Relaxed point defects in SiGe5 (Cmc21)

Each is one defect in a periodic cell, named by the atoms that it adds and removes. Nearby atoms may have rearranged, and its site needn't be the most stable one. Unless it was free, the lattice is the bulk crystal's, which may come from another functional.

One Ge vacancy (Ge39Si8, charge -2), loosely relaxed in r2SCAN:
47
Lattice="0 6.8642 -6.5511 0 6.8642 6.5511 11.8896 0 0" pbc="T T T"
Ge 5.946 5.745 -3.703
Ge 1.893 5.827 -3.683
Ge 9.996 5.826 -3.675
Si 0.005 9.752 -3.673
Ge 3.997 9.177 -3.637
Ge 7.896 9.178 -3.639
Si 0.001 4.618 -2.854
Ge 3.897 4.633 -2.852
Ge 1.834 8.234 -2.874
Ge 10.052 8.234 -2.875
Ge 7.989 4.637 -2.841
Si 5.948 8.008 -2.844
Ge 11.878 11.441 -0.809
Ge 0 4.622 -0.471
Ge 1.916 1.203 -0.363
Ge 5.95 1.159 -0.438
Ge 9.977 1.21 -0.361
Ge 3.956 4.653 -0.382
Ge 7.932 4.664 -0.376
Ge 5.943 8.014 -0.424
Ge 1.905 8.087 -0.39
Ge 9.979 8.072 -0.392
Ge 3.975 11.535 -0.395
Ge 7.911 11.526 -0.387
Ge 3.964 2.319 0.432
Ge 7.928 2.331 0.434
Si 5.942 5.766 0.422
Ge 3.949 9.198 0.41
Ge 7.94 9.192 0.416
Si 11.884 9.304 0.419
Ge 1.878 12.58 0.403
Si 5.943 12.639 0.424
Ge 9.997 12.584 0.414
Si 0.004 2.42 0.503
Ge 1.949 5.769 0.503
Ge 9.946 5.762 0.516
Ge 5.957 5.805 2.849
Ge 11.887 9.214 2.837
Ge 3.918 9.122 2.879
Ge 7.969 9.122 2.889
Ge 1.599 5.385 2.981
Ge 10.336 5.375 3.006
Ge 3.915 4.671 3.674
Ge 7.991 4.669 3.682
Ge 1.892 7.906 3.703
Ge 9.989 7.903 3.708
Si 5.945 8.071 3.681

One Ge vacancy (Ge39Si8, charge -4), loosely relaxed in r2SCAN:
47
Lattice="0 6.8642 -6.5511 0 6.8642 6.5511 11.8896 0 0" pbc="T T T"
Ge 3.991 9.117 -4.074
Ge 1.967 5.699 -3.677
Ge 9.94 5.697 -3.671
Ge 5.921 5.778 -3.745
Ge 7.856 9.127 -3.697
Ge 0.042 9.181 -3.746
Ge 7.892 4.579 -2.853
Ge 2.057 8.03 -2.878
Si 5.857 8.033 -2.902
Ge 9.915 8.032 -2.877
Si 0.014 4.565 -2.845
Ge 3.979 4.577 -2.782
Ge 5.93 7.927 -0.476
Ge 9.983 1.222 -0.371
Ge 0.036 4.524 -0.411
Ge 7.85 4.565 -0.368
Ge 1.945 8.018 -0.403
Ge 9.95 8.025 -0.394
Ge 0.029 11.429 -0.445
Ge 3.985 11.449 -0.398
Ge 7.859 11.489 -0.397
Ge 5.541 1.266 -0.337
Ge 3.967 4.186 -0.277
Ge 2.462 1.411 -0.232
Ge 7.805 2.21 0.358
Si 0.169 2.251 0.367
Ge 2.059 5.708 0.4
Si 5.841 5.674 0.372
Ge 9.911 5.685 0.408
Ge 3.975 9.146 0.403
Ge 7.897 9.147 0.408
Si 0.012 9.188 0.417
Ge 9.918 12.605 0.392
Ge 1.996 12.708 0.39
Si 5.91 12.681 0.373
Ge 5.894 5.768 2.809
Ge 0.034 9.187 2.845
Ge 1.977 5.735 2.884
Ge 9.938 5.693 2.885
Ge 4 9.149 2.857
Ge 7.854 9.109 2.891
Ge 3.963 4.469 3.666
Si 0.023 4.558 3.677
Ge 7.885 4.582 3.677
Ge 9.92 8.019 3.697
Ge 2.008 8.028 3.807
Si 5.907 7.971 3.756

One Ge vacancy (Ge39Si8, charge -3, atomic moments summing to 0.6 μB), loosely relaxed in r2SCAN:
47
Lattice="0 6.8642 -6.5511 0 6.8642 6.5511 11.8896 0 0" pbc="T T T"
Ge 3.988 9.121 -4.049
Ge 1.959 5.709 -3.677
Ge 9.939 5.706 -3.674
Ge 5.927 5.786 -3.737
Ge 7.855 9.114 -3.69
Ge 0.036 9.175 -3.736
Si 0.007 4.564 -2.856
Ge 7.898 4.582 -2.858
Ge 2.059 8.038 -2.867
Si 5.848 8.037 -2.885
Ge 9.915 8.034 -2.867
Ge 3.976 4.566 -2.825
Ge 5.923 7.921 -0.467
Ge 9.974 1.199 -0.367
Ge 5.594 1.315 -0.36
Ge 0.012 4.514 -0.423
Ge 7.88 4.561 -0.375
Ge 1.958 7.997 -0.403
Ge 9.946 8.042 -0.391
Ge 0.047 11.437 -0.445
Ge 3.983 11.469 -0.393
Ge 7.843 11.499 -0.401
Ge 2.401 1.448 -0.254
Ge 3.989 4.237 -0.344
Si 0.125 2.246 0.38
Ge 7.834 2.208 0.372
Si 5.872 5.646 0.39
Ge 2.043 5.655 0.403
Ge 9.915 5.702 0.41
Ge 3.972 9.141 0.409
Ge 7.887 9.149 0.414
Si 0.028 9.176 0.419
Ge 9.916 12.583 0.393
Ge 2.004 12.721 0.396
Si 5.9 12.7 0.38
Ge 5.898 5.756 2.819
Ge 0.027 9.181 2.841
Ge 1.977 5.719 2.882
Ge 9.937 5.694 2.884
Ge 3.993 9.119 2.857
Ge 7.864 9.112 2.89
Ge 3.964 4.476 3.679
Si 0.021 4.559 3.679
Ge 7.887 4.576 3.677
Si 5.927 7.975 3.748
Ge 9.919 8.015 3.707
Ge 1.99 8.016 3.795

One Si vacancy (Ge40Si7, charge -2), loosely relaxed in r2SCAN:
47
Lattice="0 6.8642 -6.5511 0 6.8642 6.5511 11.8896 0 0" pbc="T T T"
Ge 11.878 9.167 -4.095
Ge 1.934 5.719 -3.67
Ge 5.95 5.747 -3.725
Ge 9.959 5.707 -3.667
Ge 3.976 9.106 -3.689
Ge 7.911 9.115 -3.684
Si 0.005 4.523 -2.854
Ge 3.963 4.587 -2.853
Si 5.945 8.001 -2.869
Ge 1.883 8.064 -2.884
Ge 9.992 8.055 -2.876
Ge 7.928 4.576 -2.848
Ge 11.887 11.419 -0.46
Ge 5.961 1.114 -0.437
Ge 11.885 4.131 -0.432
Ge 3.998 4.582 -0.373
Ge 7.897 4.584 -0.371
Ge 1.914 7.971 -0.425
Ge 5.953 8.005 -0.445
Ge 9.98 7.972 -0.419
Ge 3.932 11.507 -0.408
Ge 7.96 11.512 -0.399
Ge 1.58 1.469 -0.295
Ge 10.375 1.496 -0.264
Ge 3.898 2.218 0.38
Ge 8.014 2.22 0.385
Ge 1.886 5.594 0.409
Ge 9.998 5.602 0.414
Si 5.948 5.744 0.419
Ge 3.921 9.138 0.414
Ge 7.974 9.141 0.422
Si 0.003 9.151 0.401
Si 5.944 12.573 0.394
Ge 1.909 12.708 0.403
Ge 9.977 12.721 0.409
Ge 5.943 5.757 2.836
Ge 0.001 9.159 2.785
Ge 1.912 5.687 2.885
Ge 9.972 5.703 2.889
Ge 3.963 9.12 2.882
Ge 7.93 9.112 2.886
Si 11.885 4.455 3.667
Ge 3.957 4.573 3.677
Ge 7.933 4.579 3.684
Si 5.945 8.006 3.688
Ge 1.952 8.01 3.768
Ge 9.948 8.022 3.787

One Si vacancy (Ge40Si7, charge -4), loosely relaxed in r2SCAN:
47
Lattice="0 6.8642 -6.5511 0 6.8642 6.5511 11.8896 0 0" pbc="T T T"
Ge -0.001 9.183 -4.079
Ge 1.929 5.71 -3.691
Ge 9.964 5.708 -3.688
Ge 5.949 5.75 -3.724
Ge 3.967 9.119 -3.7
Ge 7.925 9.124 -3.696
Ge 1.892 8.046 -2.885
Si 5.946 8.007 -2.88
Ge 9.996 8.04 -2.881
Si 0.001 4.563 -2.81
Ge 3.954 4.579 -2.846
Ge 7.938 4.575 -2.843
Ge 5.95 1.15 -0.421
Ge 0.005 4.147 -0.365
Ge 3.964 4.569 -0.362
Ge 7.924 4.566 -0.359
Ge 1.949 8.006 -0.414
Ge 5.953 7.962 -0.447
Ge 9.95 7.989 -0.405
Ge -0.001 11.389 -0.448
Ge 3.977 11.484 -0.402
Ge 7.927 11.492 -0.392
Ge 1.469 1.37 -0.266
Ge 10.438 1.392 -0.256
Ge 3.823 2.209 0.359
Ge 8.068 2.213 0.365
Ge 1.88 5.676 0.376
Si 5.949 5.703 0.405
Ge 10.006 5.669 0.386
Si 0.001 9.16 0.398
Ge 3.967 9.159 0.41
Ge 7.939 9.157 0.419
Si 5.947 12.617 0.386
Ge 1.945 12.685 0.375
Ge 9.952 12.703 0.382
Ge 5.944 5.752 2.832
Ge -0.001 9.209 2.804
Ge 1.911 5.719 2.865
Ge 9.981 5.719 2.871
Ge 3.965 9.116 2.89
Ge 7.929 9.111 2.895
Si 0.002 4.458 3.663
Ge 3.951 4.576 3.674
Ge 7.942 4.577 3.681
Si 5.945 7.995 3.693
Ge 1.932 8.007 3.782
Ge 9.96 8.013 3.788

One Si vacancy (Ge40Si7, charge -3, atomic moments summing to 0.6 μB), loosely relaxed in r2SCAN:
47
Lattice="0 6.8642 -6.5511 0 6.8642 6.5511 11.8896 0 0" pbc="T T T"
Ge 11.888 9.178 -4.087
Ge 1.935 5.714 -3.678
Ge 5.95 5.749 -3.727
Ge 9.959 5.711 -3.677
Ge 3.974 9.111 -3.695
Ge 7.918 9.118 -3.689
Si 5.947 8.002 -2.874
Ge 1.89 8.054 -2.886
Ge 9.997 8.051 -2.88
Si 0.003 4.541 -2.841
Ge 3.962 4.582 -2.85
Ge 7.932 4.575 -2.847
Ge 11.886 11.405 -0.454
Ge 5.952 1.13 -0.426
Ge 0.002 4.168 -0.405
Ge 3.988 4.572 -0.368
Ge 7.909 4.57 -0.366
Ge 1.928 7.985 -0.421
Ge 5.951 7.985 -0.446
Ge 9.965 7.982 -0.413
Ge 3.948 11.493 -0.404
Ge 7.945 11.499 -0.396
Ge 1.505 1.427 -0.28
Ge 10.419 1.444 -0.26
Ge 3.855 2.211 0.368
Ge 8.042 2.212 0.376
Ge 1.895 5.635 0.398
Ge 9.994 5.638 0.403
Si 5.952 5.726 0.412
Ge 3.939 9.146 0.414
Ge 7.956 9.149 0.422
Si 0.002 9.156 0.398
Si 5.944 12.591 0.386
Ge 1.924 12.699 0.391
Ge 9.963 12.716 0.395
Ge 5.945 5.754 2.835
Ge -0.001 9.18 2.792
Ge 1.914 5.702 2.88
Ge 9.977 5.71 2.882
Ge 3.964 9.117 2.889
Ge 7.93 9.111 2.893
Si 0 4.457 3.666
Ge 3.956 4.572 3.675
Ge 7.938 4.576 3.682
Si 5.945 8 3.692
Ge 1.942 8.007 3.774
Ge 9.954 8.014 3.789

One interstitial Ge atom (Ge41Si8, charge +2), relaxed in r2SCAN:
49
Lattice="0 6.8642 -6.5511 0 6.8642 6.5511 11.8896 0 0" pbc="T T T"
Ge 1.96 5.715 -3.652
Ge 9.898 5.733 -3.683
Ge 6.042 5.803 -3.739
Ge 7.905 9.147 -3.659
Ge -0.001 9.185 -3.695
Ge 4.016 9.126 -3.635
Ge 4.088 4.612 -2.885
Si 11.834 4.573 -2.869
Ge 7.932 4.561 -2.833
Ge 1.981 8.027 -2.841
Si 5.966 8.003 -2.842
Ge 9.914 8.017 -2.85
Ge 1.995 3.43 -1.658
Ge 5.984 1.098 -0.435
Ge 9.93 1.156 -0.387
Ge 7.895 4.583 -0.385
Ge 11.783 4.57 -0.388
Ge 1.955 8.036 -0.388
Ge 5.964 7.981 -0.426
Ge 9.938 8.04 -0.39
Ge 4.032 11.448 -0.38
Ge 11.868 11.385 -0.431
Ge 7.905 11.453 -0.387
Ge 1.955 1.08 -0.329
Ge 4.075 4.612 -0.347
Ge 7.932 2.292 0.439
Si 11.868 2.288 0.437
Ge 1.972 5.726 0.427
Ge 3.981 9.145 0.412
Si 0 9.158 0.407
Ge 7.924 9.164 0.431
Ge 1.979 12.483 0.441
Si 5.975 12.601 0.41
Ge 9.915 12.586 0.421
Ge 4.023 2.259 0.452
Si 6.007 5.776 0.458
Ge 9.84 5.771 0.472
Ge 11.851 9.165 2.828
Ge 1.956 5.589 2.881
Ge 9.929 5.702 2.917
Ge 5.961 5.76 2.861
Ge 4.032 9.113 2.875
Ge 7.892 9.139 2.884
Si 11.868 4.543 3.707
Ge 4.007 4.56 3.713
Ge 7.923 4.569 3.714
Ge 1.973 7.909 3.655
Si 5.972 7.987 3.712
Ge 9.891 8.002 3.715

One interstitial Ge atom (Ge41Si8, charge -2), loosely relaxed in r2SCAN:
49
Lattice="0 6.8642 -6.5511 0 6.8642 6.5511 11.8896 0 0" pbc="T T T"
Ge 4.054 7.641 -5.665
Ge 5.983 5.795 -3.788
Ge 0.05 9.217 -3.773
Ge 1.976 5.718 -3.674
Ge 9.995 5.736 -3.691
Ge 7.95 9.152 -3.712
Ge 4.016 9.2 -3.585
Si 0.04 4.585 -2.854
Ge 4.024 4.604 -2.893
Ge 7.956 4.622 -2.88
Si 6.01 8.013 -2.878
Ge 9.979 8.047 -2.888
Ge 1.975 8.027 -2.83
Ge 6.017 1.004 -0.531
Ge 1.903 1.081 -0.474
Ge 0.051 4.533 -0.455
Ge 5.964 7.956 -0.459
Ge 11.786 11.363 -0.51
Ge 9.924 1.18 -0.408
Ge 7.877 4.581 -0.419
Ge 3.976 4.693 -0.443
Ge 9.973 7.935 -0.429
Ge 1.881 8.18 -0.389
Ge 7.975 11.345 -0.437
Ge 4.035 11.521 -0.375
Si 6.067 12.507 0.332
Si 0.011 2.293 0.378
Ge 7.885 2.29 0.375
Si 5.948 5.745 0.39
Ge 9.92 5.657 0.389
Ge 1.942 5.909 0.36
Ge 7.967 9.072 0.39
Ge 3.994 9.193 0.372
Si 11.791 9.206 0.415
Ge 1.89 12.499 0.405
Ge 9.897 12.609 0.387
Ge 2.734 3.142 0.949
Ge 1.997 5.74 2.848
Ge 9.981 5.726 2.843
Ge 6.014 5.784 2.804
Ge 0.012 9.23 2.825
Ge 4.066 9.161 2.843
Ge 7.942 9.176 2.854
Si 0.032 4.581 3.644
Si 6.007 8.008 3.64
Ge 2.03 8.052 3.631
Ge 7.99 4.583 3.66
Ge 4.049 4.679 3.745
Ge 9.937 8.022 3.684

One interstitial Ge atom (Ge41Si8, charge -1, atomic moments summing to 0.5 μB), loosely relaxed in r2SCAN:
49
Lattice="0 6.8642 -6.5511 0 6.8642 6.5511 11.8896 0 0" pbc="T T T"
Ge 4.064 7.645 -5.65
Ge 5.982 5.78 -3.785
Ge 0.038 9.212 -3.764
Ge 1.968 5.717 -3.677
Ge 9.976 5.729 -3.695
Ge 7.941 9.151 -3.708
Ge 4.015 9.174 -3.569
Si 0.022 4.585 -2.868
Ge 4.012 4.601 -2.9
Ge 7.948 4.602 -2.881
Si 6.014 7.997 -2.874
Ge 9.963 8.035 -2.89
Ge 1.968 8.024 -2.827
Ge 6.028 1.037 -0.523
Ge 1.89 1.086 -0.472
Ge 0.032 4.561 -0.459
Ge 5.967 7.952 -0.458
Ge 11.82 11.384 -0.5
Ge 9.926 1.186 -0.415
Ge 7.891 4.586 -0.421
Ge 3.978 4.696 -0.447
Ge 9.962 7.968 -0.428
Ge 1.889 8.175 -0.391
Ge 7.981 11.366 -0.436
Ge 4.055 11.494 -0.391
Si 6.08 12.527 0.336
Si 0.005 2.314 0.385
Ge 7.906 2.298 0.384
Si 5.956 5.733 0.392
Ge 9.918 5.688 0.39
Ge 1.949 5.903 0.357
Ge 7.959 9.093 0.393
Ge 4.002 9.178 0.378
Si 11.811 9.21 0.414
Ge 1.931 12.499 0.407
Ge 9.915 12.613 0.387
Ge 2.735 3.131 0.946
Ge 1.982 5.732 2.839
Ge 9.976 5.722 2.843
Ge 6.008 5.773 2.804
Ge 0.01 9.227 2.827
Ge 4.058 9.158 2.846
Ge 7.941 9.162 2.852
Si 0.027 4.577 3.645
Ge 2.022 8.044 3.631
Si 6.001 8.003 3.639
Ge 7.98 4.579 3.661
Ge 4.031 4.664 3.717
Ge 9.938 8.017 3.68

One interstitial Si atom (Ge40Si9, charge -2), relaxed in r2SCAN:
49
Lattice="0 6.8642 -6.5511 0 6.8642 6.5511 11.8896 0 0" pbc="T T T"
Ge 1.99 5.667 -3.722
Ge 9.976 5.653 -3.71
Ge 5.978 5.776 -3.731
Ge 4.065 9.1 -3.65
Ge 7.835 9.092 -3.62
Si 0.044 4.544 -2.904
Ge 4.033 4.569 -2.858
Ge 7.922 4.563 -2.863
Ge 2.026 7.959 -2.867
Ge 9.876 7.937 -2.838
Si 5.948 7.973 -2.82
Ge 6 1.076 -0.46
Ge 0.036 4.496 -0.512
Ge 0.042 11.286 -0.495
Ge 2.006 1.138 -0.45
Ge 10.007 1.136 -0.398
Ge 4.031 4.529 -0.395
Ge 7.927 4.535 -0.389
Ge 5.97 7.913 -0.42
Ge 2 7.972 -0.41
Ge 9.96 7.97 -0.395
Ge 4.06 11.414 -0.42
Ge 7.921 11.416 -0.421
Ge 2.002 12.533 0.348
Ge 4.02 2.226 0.431
Si 0.096 2.306 0.411
Ge 2.003 5.661 0.408
Si 5.973 5.679 0.415
Ge 9.953 5.663 0.424
Si 0.038 9.097 0.386
Ge 4.013 9.13 0.412
Ge 7.938 9.125 0.408
Ge 9.967 12.526 0.362
Si 5.985 12.579 0.395
Ge 7.966 2.238 0.456
Si 1.314 2.884 2.369
Ge 10.589 2.913 2.368
Ge 5.99 5.739 2.828
Ge 0.055 9.205 2.804
Ge 1.997 5.76 2.888
Ge 10 5.79 2.902
Ge 4.094 9.163 2.866
Ge 7.898 9.161 2.869
Si 0.061 4.531 3.65
Ge 4.017 4.554 3.674
Ge 7.968 4.563 3.669
Si 5.997 7.969 3.68
Ge 2.065 8.079 3.651
Ge 9.939 8.099 3.679

One interstitial Si atom (Ge40Si9, charge -1, atomic moments summing to 0.5 μB), relaxed in r2SCAN:
49
Lattice="0 6.8642 -6.5511 0 6.8642 6.5511 11.8896 0 0" pbc="T T T"
Ge 1.991 5.672 -3.715
Ge 5.979 5.75 -3.728
Ge 9.971 5.665 -3.713
Ge 4.069 9.085 -3.647
Ge 7.824 9.071 -3.624
Si 0.04 4.555 -2.917
Ge 4.025 4.561 -2.862
Ge 7.936 4.554 -2.864
Ge 2.027 7.963 -2.857
Si 5.946 7.945 -2.817
Ge 9.869 7.948 -2.834
Ge 5.994 1.076 -0.456
Ge 0.045 4.533 -0.52
Ge 0.049 11.314 -0.48
Ge 2.024 1.128 -0.442
Ge 9.997 1.138 -0.391
Ge 4.039 4.54 -0.396
Ge 7.931 4.541 -0.391
Ge 5.977 7.92 -0.418
Ge 2.003 7.989 -0.406
Ge 9.962 7.99 -0.391
Ge 4.059 11.421 -0.411
Ge 7.924 11.424 -0.417
Ge 4.026 2.239 0.437
Si 0.107 2.326 0.37
Ge 2.017 5.677 0.394
Si 5.983 5.685 0.415
Ge 9.953 5.676 0.408
Si 0.043 9.11 0.392
Ge 4.02 9.132 0.414
Ge 7.942 9.132 0.419
Ge 2.015 12.538 0.365
Ge 9.969 12.534 0.367
Si 5.989 12.579 0.4
Ge 7.958 2.243 0.454
Ge 10.599 2.91 2.331
Si 1.285 2.89 2.365
Ge 5.982 5.735 2.828
Ge 0.043 9.196 2.81
Ge 2.017 5.744 2.866
Ge 9.97 5.746 2.882
Ge 4.075 9.147 2.866
Ge 7.905 9.139 2.878
Ge 4.023 4.543 3.678
Ge 7.944 4.545 3.672
Si 0.069 4.569 3.656
Si 5.987 7.963 3.685
Ge 2.047 8.054 3.659
Ge 9.942 8.056 3.691

One interstitial Si atom (Ge80Si17, charge +2), relaxed in r2SCAN:
97
Lattice="0 13.7285 0 -11.8896 6.8642 0 0 6.8642 13.1021" pbc="T T T"
Si -0.022 2.273 0.413
Si -5.954 5.715 0.416
Ge -2.057 5.758 0.446
Ge -7.89 9.114 0.432
Ge -3.978 9.149 0.426
Si -0.009 9.154 0.415
Ge -9.928 12.608 0.434
Si -5.903 12.622 0.425
Ge -1.98 12.564 0.422
Ge -7.915 16.002 0.422
Ge -3.97 16.008 0.426
Ge -9.922 19.368 0.433
Ge -0.001 2.312 2.837
Ge -5.945 5.745 2.83
Ge -0.006 9.176 2.83
Ge -5.944 12.612 2.84
Ge -1.956 5.695 2.905
Ge -7.899 9.121 2.901
Ge -3.996 9.127 2.886
Ge -9.942 12.55 2.908
Ge -1.954 12.556 2.882
Ge -7.893 15.986 2.884
Ge -3.999 15.989 2.886
Ge -9.942 19.414 2.897
Ge -3.976 4.572 3.69
Si -0.005 4.554 3.685
Ge -9.921 8.001 3.689
Si -5.939 7.989 3.68
Ge -1.974 8.012 3.697
Ge -7.911 11.435 3.691
Ge -3.971 11.439 3.69
Si -0.007 11.418 3.682
Ge -9.918 14.877 3.685
Si -5.945 14.857 3.69
Ge -1.977 14.869 3.684
Ge -7.912 18.298 3.689
Ge -0.007 4.53 6.104
Ge -5.943 7.973 6.097
Ge -0.009 11.397 6.1
Ge -5.938 14.83 6.109
Ge -1.95 14.889 6.148
Ge -1.955 8.021 6.163
Ge -7.884 11.449 6.155
Ge -4.001 11.454 6.152
Ge -9.943 14.877 6.154
Ge -7.886 18.315 6.153
Ge -3.989 18.316 6.152
Ge -9.942 21.757 6.16
Ge -9.916 12.56 6.942
Ge -1.981 12.574 6.943
Si -11.888 16.019 6.944
Ge -7.925 16 6.94
Ge -9.918 19.427 6.931
Si -5.938 19.456 6.936
Ge -1.975 5.707 6.962
Ge -7.917 9.137 6.961
Ge -3.976 9.144 6.959
Si -5.945 12.588 6.961
Ge -3.972 16.006 6.959
Si -0.007 16.018 6.959
Ge -5.858 19.523 9.346
Ge -3.996 9.134 9.418
Ge -0.035 9.15 9.369
Ge -9.935 12.467 9.402
Ge -5.943 12.604 9.375
Ge -2.003 12.59 9.405
Ge -7.866 15.964 9.41
Ge -4 15.99 9.418
Ge -0.011 16.039 9.374
Ge -1.946 19.41 9.421
Ge -9.938 19.469 9.408
Ge -7.888 22.847 9.422
Ge -7.898 11.423 10.246
Ge -3.981 11.432 10.247
Si -0.041 11.444 10.215
Ge -9.914 14.793 10.206
Si -5.924 14.839 10.246
Ge -1.983 14.886 10.245
Ge -7.842 18.337 10.197
Ge -3.95 18.287 10.249
Si -0.011 18.276 10.242
Si -5.934 21.743 10.244
Ge -2.001 7.986 10.252
Ge -9.917 21.768 10.252
Si -9.925 17.214 11.355
Ge -1.966 8.006 12.706
Ge -7.888 11.444 12.703
Ge -4.017 11.442 12.702
Ge -0.073 11.432 12.7
Ge -9.935 14.835 12.738
Ge -5.923 14.816 12.656
Ge -1.961 14.912 12.7
Ge -7.862 18.332 12.737
Ge -3.991 18.313 12.703
Ge -0.017 18.257 12.655
Ge -5.937 21.715 12.655
Ge -9.941 21.775 12.705
